Relaxed structures from a DFT study of acetic acid adsorbed on a free monolayer of h-BN

They can include metastable forms and reference structures, such as a clean host or a free molecule. Learned potentials proposed many of the starting structures, and made any amorphous part.

A slab (25 B, 2 C, 4 H, 25 N and 2 O atoms), relaxed in r2SCAN+rVV10 with the first atom held:
58
Lattice="12.5026 0 0 -6.2513 10.8276 0 0 0 21" pbc="T T F"
B 0 1.444 5.028
N 1.252 0.723 5.042
N 3.753 0.723 5.037
N 6.253 0.723 5.026
N 8.754 0.723 5.009
N 11.254 0.723 5.017
B 2.502 1.445 5.037
B 5.004 1.445 5.031
B 7.505 1.446 5.016
B 10.003 1.447 4.998
N 0.001 2.889 5.027
N 2.502 2.889 5.032
N 5.003 2.889 5.029
N 7.504 2.889 5.01
N 10.004 2.888 4.959
B -1.253 3.608 4.993
B 1.252 3.612 5.013
B 3.754 3.611 5.027
B 6.255 3.61 5.022
B 8.755 3.609 4.996
N -1.248 5.054 4.995
N 1.253 5.054 4.99
N 3.753 5.054 5.019
N 6.254 5.054 5.022
N 8.754 5.054 5.003
B -2.5 5.775 5.002
B 0.003 5.774 5
B 2.503 5.776 5.009
B 5.004 5.776 5.023
B 7.504 5.775 5.019
N -2.499 7.22 5.016
N 0.002 7.219 5.018
N 2.503 7.22 5.016
N 5.003 7.22 5.025
N 7.504 7.22 5.028
B -3.749 7.941 5.026
B -1.249 7.942 5.018
B 1.253 7.942 5.019
B 3.753 7.942 5.022
B 6.253 7.941 5.03
N -3.749 9.385 5.036
N -1.248 9.385 5.03
N 1.252 9.385 5.024
N 3.753 9.385 5.022
N 6.253 9.385 5.034
B -5 10.107 5.038
B -2.499 10.107 5.034
B 0.003 10.108 5.027
B 2.503 10.108 5.02
B 5.002 10.108 5.026
H -1.034 6.657 7.779
H 0.19 3.433 7.907
O -2.07 3.667 7.982
O 0.057 4.372 8.108
C -1.283 4.566 8.144
H -2.684 6.157 8.261
C -1.621 5.997 8.418
H -1.365 6.234 9.452

A slab (25 B, 2 C, 4 H, 25 N and 2 O atoms), relaxed in r2SCAN+rVV10 with the first atom held:
58
Lattice="12.5026 0 0 -6.2513 10.8276 0 0 0 21" pbc="T T F"
B 0 1.444 5.028
N 1.251 0.722 5.039
N 8.753 0.722 5.043
N 11.254 0.722 5.029
B 2.501 1.443 5.044
B 7.504 1.443 5.048
B 10.004 1.444 5.033
N 0.002 2.887 5.006
N 2.502 2.887 5.04
N 7.503 2.887 5.047
N 10.002 2.887 5.015
B 1.25 3.607 5.033
B 3.752 3.609 5.049
B 8.755 3.606 5.043
N 1.252 5.053 5.05
B 5.002 10.108 5.045
N 3.752 0.721 5.053
N 6.253 0.721 5.055
B 5.002 1.443 5.054
N 5.002 2.887 5.053
B -1.249 3.598 5.053
B 6.253 3.609 5.053
N -1.249 5.052 5.116
N 3.752 5.053 5.052
N 6.253 5.053 5.056
N 8.753 5.053 5.062
B -2.504 5.776 5.076
B 0.007 5.777 5.068
B 2.503 5.775 5.054
B 5.002 5.775 5.056
B 7.502 5.775 5.061
N -2.499 7.218 5.074
N 0.002 7.218 5.066
N 2.502 7.218 5.058
N 5.002 7.219 5.057
N 7.503 7.218 5.064
B -3.751 7.941 5.066
B -1.249 7.941 5.07
B 1.253 7.941 5.061
B 3.753 7.941 5.056
B 6.252 7.941 5.058
N -3.75 9.384 5.06
N -1.249 9.383 5.065
N 1.252 9.384 5.059
N 3.752 9.384 5.051
N 6.253 9.384 5.051
B -5.001 10.107 5.051
B -2.5 10.106 5.06
B 0.002 10.106 5.06
B 2.503 10.107 5.052
H -1.137 5.108 7.249
O -1.14 2.939 7.978
O -0.921 5.161 8.2
C -0.897 3.898 8.67
C -0.539 3.855 10.123
H 0.427 4.336 10.279
H -0.508 2.825 10.463
H -1.274 4.42 10.697

A slab (25 B, 2 C, 4 H, 25 N and 2 O atoms), relaxed in r2SCAN+rVV10 with the first atom held:
58
Lattice="12.5026 0 0 -6.2513 10.8276 0 0 0 21" pbc="T T F"
B 0 1.444 5.028
N 1.249 0.721 5.036
N 3.75 0.721 5.041
N 6.25 0.721 5.045
N 8.751 0.722 5.046
N 11.251 0.722 5.044
B 2.5 1.443 5.035
B 5 1.444 5.041
B 7.5 1.445 5.041
B 10.001 1.444 5.036
N 0 2.887 5.002
N 2.5 2.887 5.028
N 5 2.887 5.035
N 7.501 2.887 5.029
N 10.001 2.887 5.028
B -1.25 3.608 5.008
B 1.249 3.607 5.016
B 3.75 3.608 5.032
B 6.251 3.61 5.028
B 8.75 3.613 5.013
N -1.251 5.052 5.005
N 1.249 5.052 5.021
N 3.75 5.052 5.032
N 6.25 5.053 5.02
N 8.75 5.053 4.971
B -2.505 5.774 5.002
B -0.002 5.774 5.01
B 2.5 5.774 5.03
B 5.001 5.774 5.03
B 7.502 5.774 5.006
N -2.502 7.217 5.018
N -0.001 7.218 5.024
N 2.499 7.218 5.039
N 5 7.218 5.036
N 7.5 7.218 5.02
B -3.752 7.939 5.027
B -1.253 7.939 5.027
B 1.249 7.94 5.036
B 3.751 7.939 5.042
B 6.251 7.939 5.034
N -3.752 9.383 5.039
N -1.251 9.383 5.042
N 1.249 9.383 5.046
N 3.75 9.384 5.048
N 6.25 9.384 5.043
B -5.002 10.105 5.04
B -2.502 10.105 5.041
B -0.002 10.105 5.045
B 2.5 10.105 5.048
B 5.001 10.105 5.046
H 0.299 5.383 7.799
H 10.507 2.824 7.954
O 9.653 4.929 7.982
O -1.227 3.388 8.13
C -1.685 4.662 8.141
H -0.924 6.643 8.152
C -0.581 5.64 8.388
H -0.295 5.594 9.441

A slab (25 B, 2 C, 4 H, 25 N and 2 O atoms), relaxed in r2SCAN+rVV10 with the first atom held:
58
Lattice="12.5026 0 0 -6.2513 10.8276 0 0 0 21" pbc="T T F"
B 0 1.444 5.028
N 1.25 0.723 5.027
N 3.751 0.724 5.029
N 6.252 0.724 5.032
N 8.752 0.723 5.034
N 11.252 0.723 5.032
B 2.501 1.446 5.026
B 5.001 1.446 5.031
B 7.502 1.445 5.036
B 10.002 1.443 5.036
N 0 2.889 5.027
N 2.5 2.889 5.021
N 5.001 2.889 5.032
N 7.502 2.889 5.04
N 10.002 2.889 5.04
B -1.249 3.605 5.042
B 1.252 3.613 5.015
B 3.751 3.612 5.025
B 6.251 3.611 5.037
B 8.751 3.61 5.043
N 1.251 5.054 4.992
N 3.751 5.055 5.022
N 6.251 5.055 5.037
N 8.752 5.055 5.042
B -2.505 5.78 5.045
B 0.009 5.782 5.032
B 2.5 5.777 5.012
B 5 5.777 5.031
B 7.499 5.777 5.039
N -2.501 7.22 5.031
N 0 7.221 4.99
N 2.5 7.22 5.011
N 5.001 7.22 5.031
N 7.501 7.22 5.037
B -3.752 7.943 5.032
B -1.247 7.942 5.016
B 1.25 7.941 5.011
B 3.749 7.941 5.026
B 6.25 7.942 5.034
N -3.751 9.386 5.029
N -1.25 9.386 5.022
N 1.25 9.386 5.021
N 3.75 9.385 5.029
N 6.251 9.386 5.032
B -5.002 10.107 5.03
B -2.5 10.107 5.027
B 0.001 10.107 5.025
B 2.5 10.106 5.029
B 5 10.106 5.032
N -1.25 5.055 5.089
H -1.334 4.997 7.191
O 0.512 6.102 7.964
O -1.414 4.969 8.165
C -0.342 5.614 8.665
C -0.358 5.636 10.161
H -0.335 4.614 10.541
H -1.286 6.087 10.514
H 0.497 6.191 10.531

A slab (25 B and 25 N atoms), relaxed in r2SCAN+rVV10 with the first atom held:
50
Lattice="12.5026 0 0 -6.2513 10.8276 0 0 0 17" pbc="T T F"
B 0 1.444 5.028
N 1.25 0.722 5.026
N 3.75 0.722 5.029
N 6.251 0.722 5.032
N 8.752 0.722 5.034
N 11.252 0.722 5.029
B 2.5 1.444 5.028
B 5.001 1.444 5.031
B 7.501 1.444 5.034
B 10.002 1.444 5.033
N 0 2.888 5.031
N 2.5 2.887 5.029
N 5.001 2.887 5.031
N 7.501 2.887 5.035
N 10.002 2.887 5.037
B -1.251 3.609 5.035
B 1.25 3.609 5.031
B 3.75 3.609 5.031
B 6.251 3.609 5.033
B 8.751 3.609 5.036
N -1.251 5.053 5.037
N 1.25 5.053 5.034
N 3.75 5.053 5.032
N 6.251 5.053 5.033
N 8.751 5.053 5.036
B -2.501 5.775 5.036
B 0 5.775 5.035
B 2.5 5.775 5.033
B 5.001 5.775 5.032
B 7.501 5.775 5.034
N -2.501 7.219 5.034
N 0 7.219 5.034
N 2.5 7.219 5.033
N 5.001 7.219 5.031
N 7.501 7.219 5.032
B -3.751 7.94 5.032
B -1.251 7.94 5.033
B 1.25 7.94 5.033
B 3.75 7.94 5.031
B 6.251 7.94 5.03
N -3.751 9.384 5.029
N -1.251 9.384 5.031
N 1.25 9.384 5.032
N 3.75 9.384 5.031
N 6.251 9.384 5.028
B -5.001 10.106 5.027
B -2.501 10.106 5.03
B 0 10.106 5.032
B 2.5 10.106 5.032
B 5.001 10.106 5.029
